Relaxed structures: F-43m GaSb(100) on Fm-3m CaSe(100)

2 cells of GaSb(100) on 2 of CaSe(100), with [001] along [001]; the film is strained by −3.1% and −3.1% in the plane and +3.1% along its normal. The learned potential PET-MAD placed the film on the substrate, for up to three pairs of terminations. DFT then relaxed up to 6 Å on each side of the interface, with the rest of the substrate held and the rest of the film rigid, and the same atoms of each slab alone.

The interface (14 Ca, 16 Ga, 16 Sb and 14 Se atoms), relaxed in r2SCAN+rVV10:
60
Lattice="4.1864 4.1864 0 -4.1864 4.1864 0 0 0 57.6" pbc="T T F"
Se -2.093 2.092 7.183
Se -2.093 6.279 7.183
Ca -4.186 4.185 7.295
Ca 0.001 4.185 7.295
Ca -2.093 2.093 10.148
Ca 2.094 2.093 10.148
Se -0.002 4.186 10.189
Se 4.185 4.186 10.189
Ca 0 0 13.127
Se -2.093 2.093 13.127
Se 2.093 2.093 13.127
Ca 0 4.186 13.127
Se 0 0 16.087
Ca -2.093 2.093 16.087
Ca 2.093 2.093 16.087
Se 0 4.186 16.087
Ca 0 0 19.047
Se -2.093 2.093 19.047
Se 2.093 2.093 19.047
Ca 0 4.186 19.047
Ca -2.092 2.124 22.003
Se 0.03 4.185 21.99
Se 4.158 4.185 21.99
Ca -2.092 6.25 22.019
Ca 0.084 4.167 24.925
Ca 4.106 4.167 24.925
Se -2.091 6.171 24.917
Se -2.091 2.154 25.072
Ga -2.09 3.478 27.412
Sb 0.359 3.796 28.112
Sb -0.351 7.983 28.114
Ga 0.026 1.68 29.712
Ga -0.015 5.866 29.712
Sb -2.087 5.897 31.3
Sb 2.099 5.925 31.276
Ga -2.087 3.818 32.85
Ga 2.099 3.818 32.85
Sb 0.006 3.818 34.425
Sb 0.006 8.004 34.425
Ga 0.006 1.724 36
Ga 0.006 5.911 36
Sb -2.087 5.911 37.575
Sb 2.099 5.911 37.575
Ga -2.087 3.818 39.15
Ga 2.099 3.818 39.15
Sb 0.006 3.818 40.725
Sb 0.006 8.004 40.725
Ga 0.006 1.724 42.3
Ga 0.006 5.911 42.3
Sb -2.087 5.911 43.875
Sb 2.099 5.911 43.875
Ga -2.087 3.818 45.45
Ga 2.099 3.818 45.45
Sb 0.02 3.82 47.016
Sb -0.009 8.01 47.015
Ga 0.007 1.728 48.635
Ga 0.006 5.916 48.631
Sb -2.088 2.105 50.279
Sb -2.082 5.537 50.277
Ga 2.097 3.821 50.413

The strained slab of F-43m GaSb(100) alone (16 Ga and 16 Sb atoms), relaxed in r2SCAN+rVV10:
32
Lattice="4.1864 4.1864 0 -4.1864 4.1864 0 0 0 35.84" pbc="T T F"
Ga -2.08 3.805 6.703
Sb 0.4 3.804 6.801
Sb -0.373 7.992 6.801
Ga 0.009 1.712 8.469
Ga 0.009 5.898 8.468
Sb -2.084 5.888 10.063
Sb 2.101 5.909 10.063
Ga -2.084 3.806 11.628
Ga 2.102 3.806 11.628
Sb 0.009 3.806 13.203
Sb 0.009 7.992 13.203
Ga 0.009 1.712 14.777
Ga 0.009 5.899 14.777
Sb -2.084 5.899 16.352
Sb 2.102 5.899 16.352
Ga -2.084 3.806 17.927
Ga 2.102 3.806 17.927
Sb 0.009 3.806 19.502
Sb 0.009 7.992 19.502
Ga 0.009 1.712 21.077
Ga 0.009 5.899 21.077
Sb -2.084 5.899 22.652
Sb 2.102 5.899 22.652
Ga -2.084 3.806 24.227
Ga 2.102 3.806 24.227
Sb 0.023 3.808 25.793
Sb -0.006 7.998 25.793
Ga 0.01 1.716 27.413
Ga 0.009 5.904 27.408
Sb -2.085 2.093 29.057
Sb -2.079 5.525 29.055
Ga 2.1 3.809 29.19

The interface (14 Ca, 16 Ga, 16 Sb and 14 Se atoms), relaxed in r2SCAN+rVV10:
60
Lattice="4.1864 4.1864 0 -4.1864 4.1864 0 0 0 60.48" pbc="T T F"
Se -2.093 2.092 6.965
Se -2.093 6.279 6.965
Ca -4.186 4.185 7.077
Ca 0.001 4.185 7.077
Ca -2.093 2.093 9.93
Ca 2.094 2.093 9.93
Se -0.002 4.186 9.971
Se 4.185 4.186 9.971
Ca 0 0 12.909
Se -2.093 2.093 12.909
Se 2.093 2.093 12.909
Ca 0 4.186 12.909
Se 0 0 15.869
Ca -2.093 2.093 15.869
Ca 2.093 2.093 15.869
Se 0 4.186 15.869
Ca 0 0 18.829
Se -2.093 2.093 18.829
Se 2.093 2.093 18.829
Ca 0 4.186 18.829
Se 0.001 0.003 21.786
Ca -2.092 2.097 21.794
Ca 2.095 2.095 21.794
Se 0.001 4.189 21.785
Ca -0.003 0.004 24.715
Ca 0.008 4.19 24.715
Se 2.095 2.116 24.756
Se 2.095 6.265 24.758
Sb -2.085 4.19 27.428
Ga -2.051 2.686 29.529
Ga -2.05 5.697 29.527
Sb 0.044 2.105 31.004
Sb 0.042 6.283 31.005
Ga -4.157 4.195 32.585
Ga 0.056 4.194 32.591
Sb -2.05 4.194 34.154
Sb 2.136 4.194 34.154
Ga -2.05 2.101 35.729
Ga -2.05 6.287 35.729
Sb 0.043 2.101 37.304
Sb 0.043 6.287 37.304
Ga -4.143 4.194 38.879
Ga 0.043 4.194 38.879
Sb -2.05 4.194 40.454
Sb 2.136 4.194 40.454
Ga -2.05 2.101 42.029
Ga -2.05 6.287 42.029
Sb 0.043 2.101 43.604
Sb 0.043 6.287 43.604
Ga -4.143 4.194 45.179
Ga 0.043 4.194 45.179
Sb -2.05 4.194 46.754
Sb 2.136 4.194 46.754
Ga -2.047 2.124 48.335
Ga -2.046 6.263 48.339
Sb 0.045 2.116 49.939
Sb 0.049 6.297 49.941
Ga 0.57 4.205 51.441
Ga 3.68 4.206 51.424
Sb 2.134 4.151 53.445

The strained slab of F-43m GaSb(100) alone (16 Ga and 16 Sb atoms), relaxed in r2SCAN+rVV10:
32
Lattice="4.1864 4.1864 0 -4.1864 4.1864 0 0 0 40.32" pbc="T T F"
Sb -2.151 4.196 7.188
Ga -2.041 2.638 9.192
Ga -2.039 5.752 9.193
Sb 0.053 2.115 10.692
Sb 0.053 6.28 10.694
Ga -4.156 4.199 12.276
Ga 0.058 4.197 12.29
Sb -2.049 4.198 13.855
Sb 2.138 4.198 13.855
Ga -2.049 2.104 15.43
Ga -2.049 6.291 15.43
Sb 0.045 2.104 17.005
Sb 0.045 6.291 17.005
Ga -4.142 4.198 18.58
Ga 0.045 4.198 18.58
Sb -2.049 4.198 20.155
Sb 2.138 4.198 20.155
Ga -2.049 2.104 21.73
Ga -2.049 6.291 21.73
Sb 0.045 2.104 23.305
Sb 0.045 6.291 23.305
Ga -4.142 4.198 24.88
Ga 0.045 4.198 24.88
Sb -2.049 4.198 26.454
Sb 2.138 4.198 26.454
Ga -2.045 2.128 28.036
Ga -2.044 6.266 28.04
Sb 0.046 2.12 29.64
Sb 0.051 6.3 29.641
Ga 0.571 4.209 31.141
Ga 3.681 4.209 31.124
Sb 2.135 4.154 33.146
